Relaxed point defects in AuErO2 (R-3m)

Each is one defect in a periodic cell, named by the atoms that it adds and removes. Nearby atoms may have rearranged, and its site needn't be the most stable one. Unless it was free, the lattice is the bulk crystal's, which may come from another functional.

One O vacancy (Au12Er12O23, charge +2), loosely relaxed in r2SCAN:
47
Lattice="-6.9868 2.0169 -6.0378 -1.7467 -7.0592 -6.0378 -8.7335 1.0085 6.0378" pbc="T T T"
Er -8.736 -2.856 -8.908
O -13.959 -4.093 -8.083
O -10.409 -4.065 -8.137
O -7.062 -4.06 -8.147
Au -10.404 -4.056 -6.096
Au -7.04 -4.068 -6.103
Au -14.083 -4.124 -6.043
Au -8.803 -0.948 -5.963
O -10.426 -4.056 -4.07
O -7 -4.07 -4.081
O -3.45 -4.079 -4.058
O -12.259 -1.065 -4.114
O -14.073 -4.152 -4.005
O -8.802 -0.901 -3.953
O -5.202 -0.879 -3.997
O -10.414 1.912 -3.95
Er -12.18 -5.084 -3.154
Er -6.99 -1.998 -3.188
Er -5.246 -5.079 -3.075
Er -13.995 -2.058 -3.13
Er -10.526 -2.071 -3.085
Er -3.502 -2.04 -3.135
Er -12.291 0.964 -3.149
Er -8.712 -5.046 -2.983
Er -5.061 0.888 -2.654
Er -8.938 0.877 -2.632
O -12.276 -3.081 -2.084
O -5.264 -3.032 -2.133
O -6.992 0.002 -2.051
O -8.684 -2.934 -2.02
O -13.94 -0.085 -2.018
O -10.689 -0.122 -1.97
O -3.331 -0.107 -1.953
O -1.814 -2.986 -1.947
Au -10.102 -5.014 -0.195
Au -5.271 -3.053 -0.105
Au -12.239 -3.076 -0.049
Au -8.669 -2.818 0.029
Au -10.548 -0.101 0.036
Au -13.918 0.014 0.008
Au -7.045 -0.025 -0.005
Au -3.38 -0.11 0.071
O -8.767 -2.926 2.049
O -10.42 -0.076 2.035
O -7.062 -0.001 2.023
Er -8.713 -0.976 3.209
O -8.769 1.023 4.046

One O vacancy (Au12Er12O23, charge +1, atomic moments summing to 0.7 μB), loosely relaxed in r2SCAN:
47
Lattice="-6.9868 2.0169 -6.0378 -1.7467 -7.0592 -6.0378 -8.7335 1.0085 6.0378" pbc="T T T"
Er -8.72 -2.906 -9.118
O -10.382 -4.056 -8.165
O -13.988 -4.081 -8.079
O -7.081 -4.055 -8.148
O -8.744 -1.021 -8.044
Au -7.026 -4.064 -6.101
Au -10.403 -4.048 -6.123
Au -14.055 -4.075 -6.045
Au -3.464 -4.123 -6.045
Au -8.749 -1.012 -6.02
O -6.971 -4.058 -4.071
O -10.451 -4.028 -4.095
O -13.984 -4.057 -4.016
O -3.532 -4.003 -4.022
O -12.254 -1.055 -4.046
O -8.781 -0.967 -4.004
O -5.202 -0.974 -4.006
O -10.461 1.986 -3.99
Er -12.157 -5.069 -3.092
Er -6.994 -2.02 -3.135
Er -12.28 0.993 -3.136
Er -8.745 -5.055 -2.999
Er -5.252 -5.054 -3.01
Er -10.508 -2.062 -3.049
Er -13.984 -2.029 -3.023
Er -3.499 -2.027 -3.004
Er -5.111 0.952 -2.9
Er -8.876 0.93 -2.84
O -5.287 -3.023 -2.053
O -6.983 0.045 -2.112
O -12.224 -3.079 -2.036
O -8.723 -3.012 -2.04
O -13.94 -0.013 -2.011
O -10.576 -0.046 -2.004
O -3.429 -0.005 -1.996
Au -7.01 0.022 -0.061
Au -8.745 -3.038 0.001
Au -5.279 -3.048 -0.032
Au -10.517 -0.054 0.022
Au -13.927 0.018 0.008
Au -3.431 -0.009 0.029
Au -10.353 -5.529 0.38
O -8.689 -2.938 2.029
O -10.471 -0.055 2.038
O -7.033 -0.002 1.973
Er -8.715 -0.947 3.156
O -8.721 1.067 4.039

One Er vacancy (Au12Er11O24, charge -3), relaxed in r2SCAN:
47
Lattice="-6.9868 2.0169 -6.0378 -1.7467 -7.0592 -6.0378 -8.7335 1.0085 6.0378" pbc="T T T"
O -8.721 -5.046 -10.033
Er -8.733 -3.029 -9.076
O -10.454 -4.051 -8.131
O -7.001 -4.041 -8.089
O -13.704 -4.184 -7.945
Au -10.575 -3.973 -6.116
Au -6.881 -3.971 -6.081
Au -8.733 -1.012 -6.071
Au -13.876 -4.099 -5.972
Au -3.49 -4.031 -6.02
Au -12.205 -1.006 -6.002
Au -5.232 -1.014 -6.005
Au -7.093 1.949 -6.003
O -10.742 -3.891 -4.144
O -6.712 -3.871 -4.116
O -8.722 -1.008 -4.058
O -14.001 -4.021 -3.957
O -3.476 -4.024 -4.004
O -15.712 -1.037 -3.964
O -12.232 -1.009 -3.981
O -5.225 -1 -3.989
Er -12.153 -5.046 -3.046
Er -5.312 -5.048 -3.016
Er -10.441 -2.085 -3.039
Er -7.025 -2.083 -2.993
Er -13.957 -2.011 -3.013
Er -3.493 -2.022 -3.02
Er -8.748 0.993 -3.025
Er -5.239 1.003 -3.013
Er -12.264 1.066 -3.008
O -10.475 -0.01 -2.062
O -6.989 0.022 -2.075
O -12.226 -3.035 -1.996
O -5.217 -3.025 -1.987
O -1.762 -3.046 -2.05
O -13.979 -0.009 -1.98
O -3.508 -0.015 -2.045
O -8.742 -2.731 -1.914
Au -6.973 -0.122 -0.06
Au -10.489 -0.015 -0.041
Au -3.491 -0.014 -0.028
Au -8.736 -2.913 0.059
O -6.983 -0.306 1.912
O -10.498 -0.018 1.982
O -3.492 -0.006 1.985
Er -8.693 -0.952 3.004
O -9.011 0.847 4.108

One Er vacancy (Au12Er11O24, charge -2, atomic moments summing to 0.9 μB), relaxed in r2SCAN:
47
Lattice="-6.9868 2.0169 -6.0378 -1.7467 -7.0592 -6.0378 -8.7335 1.0085 6.0378" pbc="T T T"
O -8.721 -5.046 -10.023
Er -8.735 -3.025 -9.071
O -10.465 -4.051 -8.123
O -6.999 -4.04 -8.098
O -13.695 -4.19 -7.938
Au -10.64 -3.972 -6.114
Au -6.885 -3.981 -6.093
Au -8.757 -1.019 -6.072
Au -13.814 -4.105 -5.971
Au -12.236 -1.021 -6.011
Au -7.087 1.956 -5.99
O -10.754 -3.886 -4.148
O -6.721 -3.883 -4.134
O -8.734 -1.01 -4.062
O -13.986 -4.022 -3.962
O -3.475 -4.023 -4.003
O -15.708 -1.024 -3.969
O -12.232 -1.007 -3.993
O -5.22 -0.998 -3.996
Er -5.314 -5.05 -3.04
Er -12.15 -5.044 -3.013
Er -10.443 -2.081 -3.034
Er -7.023 -2.085 -3.031
Er -13.954 -2.011 -2.998
Er -3.491 -2.021 -3.019
Er -8.75 0.993 -3.04
Er -5.235 1 -3.017
Er -12.261 1.065 -3.013
O -10.475 -0.011 -2.051
O -6.993 0.009 -2.073
O -12.219 -3.026 -1.986
O -5.228 -3.031 -1.99
O -1.763 -3.047 -2.046
O -13.968 -0.006 -1.979
O -3.508 -0.016 -2.043
O -8.73 -2.716 -1.907
Au -7.014 -0.174 -0.063
Au -12.203 -3.011 0.023
Au -13.941 0.001 0.03
Au -10.473 0 -0.032
Au -3.51 -0.027 -0.031
Au -8.706 -2.862 0.059
O -6.991 -0.319 1.903
O -10.489 -0.008 1.984
O -3.496 -0.012 1.977
Er -8.695 -0.949 3.031
O -8.998 0.854 4.127

One Au vacancy (Au11Er12O24, charge -1), relaxed in r2SCAN:
47
Lattice="-6.9868 2.0169 -6.0378 -1.7467 -7.0592 -6.0378 -8.7335 1.0085 6.0378" pbc="T T T"
O -8.731 -5.043 -9.984
Er -8.727 -3.071 -9.124
O -10.513 -4 -8.065
O -6.941 -4.011 -8.083
O -8.731 -1.033 -8.049
Au -6.967 -4.026 -6.059
Au -13.944 -4.043 -6.043
Au -10.498 -3.993 -6.04
Au -12.222 -1.011 -6.039
Au -8.734 -1.032 -6.032
O -13.951 -4.045 -4.025
O -10.487 -3.987 -4.014
O -7.009 -4.047 -4.037
O -3.5 -4.009 -4.017
O -12.19 -0.988 -4.013
O -8.741 -1.005 -4.011
O -5.223 -1.028 -4.016
O -10.481 2.006 -4.013
Er -5.253 -5.044 -3.065
Er -13.967 -2.015 -3.084
Er -6.991 -2.031 -3.061
Er -5.275 1.033 -3.084
Er -12.184 -5.071 -2.956
Er -8.791 -5.078 -2.985
Er -10.469 -2.005 -2.979
Er -3.493 -2.018 -2.955
Er -12.208 1.009 -2.979
Er -8.671 1.043 -3.048
O -6.978 -6.042 -2.026
O -12.238 -3.008 -2.025
O -8.719 -3.028 -2.027
O -5.27 -3.048 -2.027
O -13.96 -0.025 -2.023
O -10.454 0.011 -2.002
O -6.973 -0.049 -2.024
O -3.509 0.01 -2.013
Au -12.248 -2.986 -0.002
Au -8.727 -3.003 -0.005
Au -13.944 -0.042 -0.001
Au -10.494 -0.01 0.02
Au -6.958 -0.043 0.002
Au -3.514 0.007 0.004
O -8.732 -3.002 2.012
O -10.519 -0.026 2.043
O -6.95 -0.032 2.027
Er -8.735 -0.963 3.087
O -8.731 1.007 3.949

One interstitial O atom (Au12Er12O25, charge -1, atomic moments summing to 0.9 μB), loosely relaxed in r2SCAN:
49
Lattice="-6.9868 2.0169 -6.0378 -1.7467 -7.0592 -6.0378 -8.7335 1.0085 6.0378" pbc="T T T"
Au -8.759 -5.052 -11.931
O -8.67 -5.006 -9.893
Er -8.716 -3.023 -8.766
O -13.862 -4.052 -8.05
O -10.578 -4.02 -8.021
O -6.829 -3.947 -7.964
Au -8.806 -0.919 -6.1
Au -13.912 -4.071 -6.02
Au -10.502 -4.068 -5.991
Au -7.147 -4.128 -5.979
O -5.281 -3.057 -4.559
O -3.163 -4.264 -4.086
O -12.187 -0.988 -4.089
O -8.737 -0.965 -4.082
O -5.273 -0.617 -4.089
O -7.353 -4.245 -3.99
O -14.001 -4.058 -3.985
O -10.444 -4.108 -3.951
O -15.759 -1.02 -3.98
Er -3.581 -2.07 -3.433
Er -5.24 -4.958 -3.331
Er -6.911 -2.064 -3.337
Er -13.944 -2.001 -3.142
Er -10.446 -2.031 -3.082
Er -12.221 1.047 -3.095
Er -12.251 -5.071 -3.027
Er -8.708 1.022 -2.986
Er -8.771 -5.064 -2.654
Er -5.23 1.019 -2.734
O -12.21 -3.016 -2.073
O -5.21 -3.012 -2.112
O -1.859 -2.921 -2.076
O -3.458 -0.151 -2.084
O -13.952 0.011 -2.082
O -10.494 -0.006 -2.088
O -8.693 -2.923 -2.006
O -7.022 -0.098 -1.988
Au -11.996 -3.178 -0.06
Au -5.209 -3.019 -0.094
Au -3.449 -0.104 -0.07
Au -10.458 0.014 -0.078
Au -13.99 0.279 -0.068
Au -8.737 -2.955 0.023
Au -7.028 0 0.045
O -10.437 0.024 1.93
O -3.453 -0.021 1.949
O -7.037 0.071 2.086
Er -8.77 -1.014 3.019
O -8.861 0.937 4.143

One interstitial Er atom (Au12Er13O24, charge +3), loosely relaxed in r2SCAN:
49
Lattice="-6.9868 2.0169 -6.0378 -1.7467 -7.0592 -6.0378 -8.7335 1.0085 6.0378" pbc="T T T"
O -8.886 -5.114 -10.017
Er -8.812 -3.021 -9.153
O -7.089 -4.097 -8.175
O -10.5 -3.941 -8.006
O -8.747 -1.141 -7.951
Au -7.063 -4.082 -6.159
Au -10.576 -3.963 -5.967
Au -13.872 -3.874 -6.042
Au -12.334 -1.078 -5.956
Au -7.163 1.965 -5.979
Au -8.793 -1.032 -5.924
Er -4.562 -2.615 -5.811
O -6.989 -4.035 -4.144
O -3.664 -3.819 -4.137
O -5.136 -1.267 -4.137
O -13.924 -4.077 -4.028
O -10.616 -4.013 -3.921
O -12.232 -1.019 -3.936
O -8.814 -0.965 -3.895
O -10.484 1.912 -3.898
Er -8.773 -5.069 -3.13
Er -5.258 -5.057 -3.058
Er -14.032 -2.061 -3.143
Er -5.28 0.939 -3.136
Er -6.998 -2.032 -3.047
Er -10.492 -2.013 -2.945
Er -12.233 0.979 -2.926
Er -12.301 -5.046 -2.834
Er -8.761 0.995 -2.74
Er -3.541 -2.045 -2.63
O -7.005 -5.957 -2.028
O -8.639 -3.101 -2.017
O -6.91 -0.062 -1.974
O -5.369 -3.11 -1.937
O -3.632 0.051 -1.914
O -10.556 -0.056 -1.815
O -12.533 -2.918 -1.708
O -13.946 -0.345 -1.7
Au -11.042 -3.397 -0.289
Au -13.871 1.243 -0.313
Au -8.484 -3.041 0.008
Au -6.962 -0.115 0.068
Au -3.552 -0.052 0.113
Au -10.599 -0.078 0.206
O -8.733 -2.963 2.018
O -7.034 -0.13 2.115
O -10.556 -0.043 2.228
Er -8.793 -1.046 3.171
O -8.752 1.01 4.08

One interstitial Er atom (Au12Er13O24, charge +2, atomic moments summing to 0.8 μB), loosely relaxed in r2SCAN:
49
Lattice="-6.9868 2.0169 -6.0378 -1.7467 -7.0592 -6.0378 -8.7335 1.0085 6.0378" pbc="T T T"
O -8.893 -5.119 -9.993
Er -8.801 -3.006 -9.207
O -7.053 -4.076 -8.214
O -10.486 -3.923 -8.015
O -8.752 -1.16 -7.944
Au -7.037 -4.067 -6.192
Au -13.876 -3.96 -6.058
Au -10.57 -3.953 -5.971
Au -12.294 -1.048 -5.976
Au -7.13 1.967 -5.958
Au -8.78 -1.036 -5.913
Er -4.547 -2.621 -5.848
O -6.99 -4.037 -4.167
O -3.686 -3.791 -4.117
O -5.118 -1.299 -4.123
O -13.889 -4.107 -4.029
O -12.178 -0.985 -3.966
O -10.622 -4.014 -3.925
O -8.816 -0.95 -3.883
O -10.469 1.914 -3.885
Er -14.001 -2.045 -3.24
Er -5.264 0.938 -3.186
Er -8.779 -5.069 -3.142
Er -7.01 -2.035 -3.053
Er -5.267 -5.059 -3.043
Er -10.512 -2.023 -2.896
Er -12.246 0.977 -2.898
Er -12.292 -5.027 -2.785
Er -8.757 0.996 -2.719
Er -3.54 -2.043 -2.621
O -7.025 -5.974 -2.049
O -8.666 -3.097 -2.044
O -6.89 -0.062 -1.984
O -5.378 -3.107 -1.95
O -3.643 0.059 -1.909
O -12.468 -2.821 -1.807
O -13.877 -0.337 -1.792
O -10.554 -0.048 -1.781
Au -11.214 -3.572 -0.172
Au -14.068 1.132 -0.206
Au -8.561 -2.979 -0.013
Au -6.954 -0.117 0.061
Au -3.55 -0.033 0.123
Au -10.595 -0.075 0.243
O -8.734 -2.914 2.018
O -7.042 -0.132 2.11
O -10.537 -0.034 2.267
Er -8.762 -1.059 3.241
O -8.725 1.026 4.093

One interstitial Au atom (Au13Er12O24, charge +1), loosely relaxed in r2SCAN:
49
Lattice="-6.9868 2.0169 -6.0378 -1.7467 -7.0592 -6.0378 -8.7335 1.0085 6.0378" pbc="T T T"
O -8.688 -5.021 -10.019
Er -8.717 -3.035 -8.919
O -13.916 -4.112 -7.982
O -10.503 -4.079 -8.028
O -7.037 -4.059 -7.904
Au -8.747 -0.967 -6.085
Au -10.427 -4.102 -6.011
Au -13.965 -4.031 -5.954
Au -6.995 2.013 -6.004
Au -7.307 -4.208 -5.892
Au -5.025 -2.912 -5.852
O -8.682 -1.017 -4.061
O -3.4 -4.184 -4.022
O -10.376 -4.112 -3.995
O -12.319 -1.057 -4.015
O -5.331 -0.851 -4.013
O -7.106 -4.096 -3.872
O -14.019 -3.949 -3.921
O -15.666 -1.085 -3.923
Er -12.227 -5.065 -3.158
Er -10.465 -2.034 -3.163
Er -3.496 -2.019 -3.147
Er -12.232 1.027 -3.143
Er -8.738 1.004 -3.059
Er -5.245 -5.069 -2.973
Er -7.01 -2.007 -2.954
Er -5.237 1.026 -2.869
Er -13.949 -2.004 -2.808
Er -8.759 -5.057 -2.726
O -5.195 -3.007 -2.067
O -1.781 -2.955 -2.073
O -3.441 -0.067 -2.075
O -10.505 -0.022 -2.137
O -12.063 -3.146 -2.028
O -7.038 0.005 -1.98
O -13.999 0.192 -2.017
O -8.781 -2.939 -1.944
Au -10.491 -0.009 -0.118
Au -11.796 -3.45 -0.01
Au -5.264 -3.039 -0.019
Au -3.464 -0.038 -0.049
Au -7.018 0.076 0.038
Au -14.136 0.569 0
Au -8.727 -3.013 0.083
O -10.497 -0.012 1.901
O -3.481 0.041 1.976
O -6.999 0.124 2.054
Er -8.753 -0.998 2.889
O -8.846 0.945 4.051

O in place of one Er atom (Au12Er11O25, charge -3), loosely relaxed in r2SCAN:
48
Lattice="-6.9868 2.0169 -6.0378 -1.7467 -7.0592 -6.0378 -8.7335 1.0085 6.0378" pbc="T T T"
O -8.671 -4.93 -9.968
Er -8.734 -2.991 -8.859
O -10.49 -4.096 -8.124
O -6.922 -3.993 -8.063
O -13.542 -4.121 -7.864
Au -10.577 -3.955 -6.104
Au -6.864 -3.927 -6.06
Au -3.491 -4.017 -6.014
Au -12.157 -0.979 -6.005
Au -8.777 -0.991 -6.033
Au -5.254 -1.008 -5.995
Au -13.816 -4.081 -5.925
Au -7.17 2.014 -5.912
O -10.755 -3.819 -4.129
O -6.712 -3.815 -4.101
O -3.412 -4.048 -3.993
O -8.739 -1.05 -4.031
O -12.163 -0.949 -3.975
O -5.264 -0.944 -3.984
O -14.031 -4.024 -3.935
O -15.811 -0.991 -3.91
Er -13.959 -1.956 -3.166
Er -8.766 1.043 -3.22
Er -12.175 -5.002 -3.056
Er -5.284 -5.013 -3.058
Er -3.495 -1.992 -3.14
Er -10.454 -2.06 -2.952
Er -7.032 -2.071 -2.943
Er -5.24 1.042 -2.945
Er -12.249 1.104 -2.85
O -7.067 0.092 -2.152
O -3.517 -0.033 -2.066
O -10.412 0.062 -2.054
O -12.289 -2.987 -1.993
O -5.169 -2.994 -1.999
O -1.818 -2.945 -2.001
O -13.982 -0.068 -1.965
O -8.738 -2.755 -1.866
Au -7 -0.246 -0.208
Au -3.552 -0.005 -0.053
Au -10.435 0.023 -0.035
Au -8.791 -2.928 0.109
O -6.964 -0.787 1.696
O -10.431 0.009 1.983
O -3.595 0.025 1.959
O -7.007 0.413 2.63
Er -8.721 -0.911 3.156
O -9.2 0.888 4.231

O in place of one Er atom (Au12Er11O25, charge -5), loosely relaxed in r2SCAN:
48
Lattice="-6.9868 2.0169 -6.0378 -1.7467 -7.0592 -6.0378 -8.7335 1.0085 6.0378" pbc="T T T"
O -8.759 -4.892 -9.9
Er -8.736 -2.92 -8.707
O -6.862 -3.911 -8.091
O -10.512 -4.017 -8.022
O -13.426 -4.216 -7.881
Au -6.813 -3.843 -6.09
Au -11.957 -1.038 -6.051
Au -13.781 -4.079 -5.963
Au -3.517 -3.957 -5.98
Au -10.573 -3.917 -5.999
Au -8.747 -0.895 -5.984
Au -7.222 2.034 -5.867
O -6.658 -3.729 -4.125
O -14.028 -3.914 -3.974
O -10.745 -3.798 -4.027
O -11.926 -1.031 -4.03
O -8.708 -0.95 -3.962
O -5.232 -0.871 -4.003
O -3.405 -4.011 -3.949
Er -13.982 -1.733 -3.409
Er -12.394 1.206 -3.164
Er -3.446 -1.94 -3.12
Er -5.291 -4.976 -3.048
Er -12.209 -4.913 -2.962
Er -6.99 -1.983 -2.959
Er -8.79 1.078 -3.002
Er -5.255 1.143 -3.014
Er -10.446 -2.041 -2.811
O -3.58 0.044 -2.068
O -5.136 -2.953 -2.037
O -12.341 -2.896 -1.964
O -1.801 -2.855 -1.959
O -13.989 -0.04 -1.986
O -10.486 0.08 -2.024
O -6.984 0.173 -2.001
O -8.635 -2.813 -1.929
Au -6.955 -0.657 -0.143
Au -3.525 0.054 -0.058
Au -8.989 -3.041 0.018
Au -13.974 0.039 0.014
Au -10.49 0.094 -0.023
O -7.026 -1.73 1.541
O -3.479 0.082 1.946
O -9.07 -3.116 2.033
O -10.467 0.138 1.987
O -6.975 0.526 2.654
Er -8.553 -0.737 2.931
O -9.283 0.892 4.276

O in place of one Er atom (Au12Er11O25, charge -2, atomic moments summing to 0.9 μB), loosely relaxed in r2SCAN:
48
Lattice="-6.9868 2.0169 -6.0378 -1.7467 -7.0592 -6.0378 -8.7335 1.0085 6.0378" pbc="T T T"
O -8.686 -4.94 -9.965
Er -8.733 -2.985 -8.888
O -10.502 -4.076 -8.112
O -6.929 -3.988 -8.077
O -13.53 -4.121 -7.859
Au -10.693 -3.931 -6.105
Au -6.883 -3.939 -6.077
Au -3.492 -4.005 -6.018
Au -12.14 -1 -6.018
Au -8.794 -0.998 -6.034
Au -5.235 -1.008 -5.993
Au -13.768 -4.065 -5.927
Au -7.16 2.027 -5.907
O -10.78 -3.817 -4.138
O -6.736 -3.826 -4.121
O -3.418 -4.041 -4.001
O -12.157 -0.951 -3.99
O -8.754 -1.045 -4.033
O -5.259 -0.945 -3.986
O -14.026 -4.028 -3.944
O -15.8 -0.974 -3.924
Er -13.959 -1.958 -3.161
Er -8.767 1.037 -3.197
Er -5.291 -5.013 -3.106
Er -3.493 -1.99 -3.133
Er -12.186 -5.004 -3.023
Er -7.033 -2.073 -2.976
Er -10.455 -2.053 -2.94
Er -5.245 1.038 -2.942
Er -12.24 1.089 -2.846
O -3.519 -0.032 -2.057
O -7.064 0.076 -2.139
O -12.289 -2.982 -1.992
O -5.176 -3.009 -2.008
O -1.811 -2.949 -2
O -13.971 -0.074 -1.961
O -10.413 0.053 -2.032
O -8.732 -2.757 -1.87
Au -7.008 -0.269 -0.197
Au -10.39 0.022 -0.016
Au -3.567 -0.022 -0.048
Au -8.769 -2.904 0.099
O -6.962 -0.779 1.711
O -10.416 0.016 1.999
O -3.593 0.005 1.96
O -6.987 0.42 2.632
Er -8.711 -0.91 3.176
O -9.168 0.907 4.242

O in place of one Er atom (Au12Er11O25, charge -4, atomic moments summing to 0.8 μB), relaxed in r2SCAN:
48
Lattice="-6.9868 2.0169 -6.0378 -1.7467 -7.0592 -6.0378 -8.7335 1.0085 6.0378" pbc="T T T"
O -8.73 -4.875 -9.935
Er -8.731 -2.948 -8.749
O -10.515 -4.042 -8.057
O -6.865 -3.947 -8.094
O -13.518 -4.132 -7.905
Au -6.822 -3.873 -6.091
Au -13.803 -4.053 -5.969
Au -3.502 -3.967 -5.994
Au -10.586 -3.917 -6.036
Au -12.049 -1.017 -6.026
Au -5.234 -0.997 -6.012
Au -8.764 -0.927 -5.994
Au -7.197 2.035 -5.89
O -10.747 -3.794 -4.06
O -6.677 -3.749 -4.126
O -3.385 -4.014 -3.966
O -14.005 -3.947 -3.976
O -12.018 -0.995 -4
O -8.732 -0.993 -3.98
O -5.237 -0.911 -3.998
Er -13.963 -1.817 -3.319
Er -5.28 -4.982 -3.074
Er -3.468 -1.954 -3.112
Er -8.772 1.07 -3.089
Er -12.189 -4.942 -2.989
Er -5.241 1.11 -3.034
Er -12.321 1.16 -3.031
Er -10.445 -2.042 -2.853
Er -7.007 -2.014 -2.945
O -3.557 0.034 -2.071
O -7 0.159 -2.092
O -5.149 -2.976 -2.017
O -12.338 -2.916 -1.976
O -1.796 -2.881 -1.966
O -13.976 -0.056 -1.975
O -10.462 0.092 -2.032
O -8.674 -2.799 -1.888
Au -6.96 -0.495 -0.194
Au -3.536 0.042 -0.06
Au -10.476 0.078 -0.023
Au -8.89 -2.993 0.079
O -6.997 -1.33 1.59
O -3.518 0.06 1.947
O -10.458 0.091 1.992
O -8.958 -3.038 2.099
O -6.999 0.515 2.68
Er -8.649 -0.838 3.031
O -9.219 0.889 4.249

O in place of one Au atom (Au11Er12O25, charge -1), loosely relaxed in r2SCAN:
48
Lattice="-6.9868 2.0169 -6.0378 -1.7467 -7.0592 -6.0378 -8.7335 1.0085 6.0378" pbc="T T T"
O -8.747 -5.064 -10.018
Er -8.723 -3.084 -9.181
O -10.485 -4.019 -8.064
O -6.923 -4.013 -8.143
O -8.761 -1.156 -8.016
Au -13.926 -4.035 -6.059
Au -6.931 -4.01 -6.12
Au -10.512 -3.994 -6.032
Au -3.533 -3.974 -6.02
Au -8.768 -1.13 -5.993
Au -5.197 -1.1 -6.015
Au -12.196 -1.008 -5.996
O -6.926 -4.003 -4.087
O -13.894 -4.09 -4.034
O -10.526 -3.984 -4.003
O -3.505 -3.981 -4.003
O -5.199 -1.07 -3.997
O -12.142 -0.971 -3.972
O -8.738 -1.044 -3.97
O -10.504 2.001 -3.977
Er -8.686 -5.029 -3.26
Er -13.954 -2.019 -3.166
Er -8.675 1.028 -3.073
Er -5.273 1.025 -3.144
Er -5.216 -5.044 -3.024
Er -6.963 -2.018 -2.994
Er -10.458 -2.023 -2.9
Er -3.461 -2.012 -2.875
Er -12.208 1.01 -2.894
Er -12.212 -5.083 -2.834
O -7.007 -5.985 -2.049
O -8.682 -3.103 -2.043
O -5.25 -3.057 -1.983
O -12.269 -2.998 -2.004
O -13.955 -0.077 -1.999
O -6.963 -0.026 -2.017
O -3.618 0.03 -1.985
O -10.434 0.009 -1.95
Au -8.699 -3.003 -0.014
Au -6.963 -0.063 0.015
Au -3.606 0.009 0.038
Au -10.464 -0.008 0.078
O -8.732 -2.942 2.011
O -6.957 -0.088 2.043
O -10.464 -0.011 2.108
Er -8.752 -0.996 3.226
O -8.487 1.136 3.979
O -9.614 0.507 4.716

O in place of one Au atom (Au11Er12O25, charge -3), relaxed in r2SCAN:
48
Lattice="-6.9868 2.0169 -6.0378 -1.7467 -7.0592 -6.0378 -8.7335 1.0085 6.0378" pbc="T T T"
Er -8.718 -3.129 -9.692
O -10.477 -4.013 -8.175
O -8.67 -1.161 -8.187
O -7.067 -4.053 -8.12
O -13.974 -4.025 -7.985
Au -8.701 -1.12 -6.156
Au -10.455 -4.045 -6.144
Au -7.035 -4.049 -6.085
Au -3.703 -3.925 -6.126
Au -13.962 -4.029 -5.958
Au -12.328 -1.013 -5.971
Au -5.211 -1.085 -5.944
O -10.474 -4.093 -4.103
O -15.428 -0.999 -4.051
O -8.71 -1.016 -4.118
O -7.041 -4.105 -4.043
O -3.724 -3.908 -4.048
O -6.986 1.759 -3.96
O -10.518 1.932 -3.95
O -13.972 -4.053 -3.943
O -5.189 -1.081 -3.92
O -12.275 -0.968 -3.941
Er -10.48 -2.05 -3.202
Er -5.262 -5.075 -3.065
Er -7.002 -2.079 -3.063
Er -12.185 -5.115 -2.951
Er -8.664 0.987 -2.987
Er -5.283 0.985 -3.014
Er -8.805 -5.102 -2.898
Er -3.497 -2.104 -2.828
Er -13.989 -2.042 -2.782
Er -12.22 0.971 -2.842
O -12.142 -3.05 -2.107
O -8.761 -3.004 -2.127
O -5.321 -3.109 -1.968
O -10.439 -0.129 -2.01
O -6.996 -0.13 -1.98
O -14.014 0.038 -1.93
O -3.476 -0.025 -1.949
Au -8.481 -2.951 -0.081
Au -10.519 -0.102 0.013
Au -6.948 -0.113 0.046
Au -3.52 -0.05 0.065
O -10.494 -4.049 0.359
O -10.593 -0.071 2.033
O -6.863 -0.041 2.07
Er -8.729 -1.033 2.934
O -8.749 0.909 3.87

O in place of one Au atom (Au11Er12O25, charge -2, atomic moments summing to 0.9 μB), relaxed in r2SCAN:
48
Lattice="-6.9868 2.0169 -6.0378 -1.7467 -7.0592 -6.0378 -8.7335 1.0085 6.0378" pbc="T T T"
O -8.729 -5.204 -10.068
Er -8.733 -3.076 -9.6
O -10.435 -4.055 -8.122
O -7.062 -4.037 -8.134
O -8.702 -1.182 -8.139
O -14.053 -4.116 -8.034
Au -6.989 -4.069 -6.103
Au -10.448 -4.011 -6.091
Au -8.754 -1.159 -6.105
Au -13.988 -4.075 -6.012
Au -3.848 -4.014 -6.016
Au -12.292 -1.052 -5.961
Au -5.18 -1.074 -5.992
O -6.958 -4.158 -4.069
O -10.482 -3.982 -4.05
O -8.81 -1.08 -4.068
O -13.986 -4.054 -3.998
O -3.762 -3.974 -3.965
O -5.161 -1.064 -3.977
O -15.454 -0.99 -4.035
O -10.492 2.009 -3.981
O -12.176 -1.096 -3.929
Er -6.991 -2.092 -3.221
Er -12.193 -5.125 -3.051
Er -8.79 -5.133 -3.056
Er -8.669 0.997 -3.08
Er -12.21 0.943 -3.035
Er -5.296 1.002 -3.039
Er -5.273 -5.091 -2.851
Er -13.973 -2.073 -2.869
Er -10.455 -2.086 -2.844
Er -3.513 -2.084 -2.822
O -8.616 -3.105 -2.082
O -7.01 -0.145 -2.069
O -12.237 -3.137 -1.999
O -5.365 -3.035 -1.952
O -13.943 0 -1.967
O -10.448 -0.019 -1.988
O -3.486 0.001 -1.982
Au -8.372 -3.054 -0.036
Au -6.965 -0.125 -0.045
Au -10.512 -0.04 0.034
Au -3.518 -0.002 0.033
O -10.484 -3.562 0.379
O -6.938 -0.1 1.979
O -10.578 -0.118 2.052
Er -8.734 -1.036 3.054
O -8.736 0.958 3.852
